Relaxed point defects in TiN (Fm-3m)

Each is one defect in a periodic cell, named by the atoms that it adds and removes. Nearby atoms may have rearranged, and its site needn't be the most stable one. Unless it was free, the lattice is the bulk crystal's, which may come from another functional.

Ta in place of one Ti atom (N36TaTi35), relaxed in r2SCAN:
72
Lattice="0 -4.2324 8.4648 8.4648 0 4.2324 -4.2324 8.4648 0" pbc="T T T"
Ta 0 0 0
N -2.116 4.232 0
N 0 0 2.136
Ti 2.134 0 2.132
N 4.232 0 2.116
Ti 0 2.132 2.132
N 2.116 2.117 2.116
Ti -2.116 4.232 2.118
N 0 4.235 2.118
Ti 2.116 4.232 2.116
N -2.116 6.349 2.116
Ti 0 6.346 2.116
N 0 -2.116 4.232
Ti 0.001 0.003 4.226
N 2.12 0.001 4.236
Ti 4.239 0.001 4.235
N 6.329 0 4.233
Ti -2.116 2.116 4.232
N 0.001 2.118 4.236
Ti 2.119 2.118 4.232
N 4.229 2.12 4.234
Ti 6.333 2.134 4.233
N -2.114 4.232 4.229
Ti 0.002 4.231 4.234
N 2.114 4.229 4.233
Ti 4.23 4.239 4.233
Ti -2.114 6.348 4.233
N -0.003 6.346 4.232
Ti 2.101 6.332 4.232
N 4.232 6.329 4.233
Ti 0 -2.1 6.331
N 2.117 -2.116 6.349
Ti 4.232 -2.116 6.349
N 0.001 0.003 6.345
Ti 2.118 -0.001 6.346
N -2.116 2.117 6.348
Ti -0.001 2.114 6.347
N 2.116 2.116 6.349
N 6.349 2.116 6.349
Ti -2.1 4.233 6.333
N 0.003 4.231 6.347
N 2.116 6.349 6.348
N 4.229 0.001 6.351
Ti 6.332 0 6.364
Ti 4.233 2.119 6.351
Ti 2.114 4.233 6.351
N 4.231 4.229 6.353
Ti 4.232 6.333 6.367
N 0 -2.097 8.464
Ti 2.132 -2.1 8.465
N 4.235 -2.114 8.465
Ti 6.346 -2.116 8.465
Ti 0.003 -0.006 8.464
N 2.118 0.003 8.464
Ti 4.231 0.002 8.463
N 6.346 0 8.468
Ti -2.1 2.098 8.464
N 0.003 2.112 8.464
Ti 2.114 2.114 8.465
N 4.231 2.114 8.462
N -2.097 4.232 8.465
Ti -0.006 4.232 8.462
N 2.112 4.231 8.461
Ti 4.232 4.23 8.471
Ti 4.232 -2.114 10.581
N 6.349 -2.116 10.581
N 4.232 -0.003 10.579
Ti 6.348 0 10.579
N 2.117 2.116 10.581
Ti 4.233 2.101 10.565
Ti 2.098 4.232 10.565
N 4.232 4.232 10.561
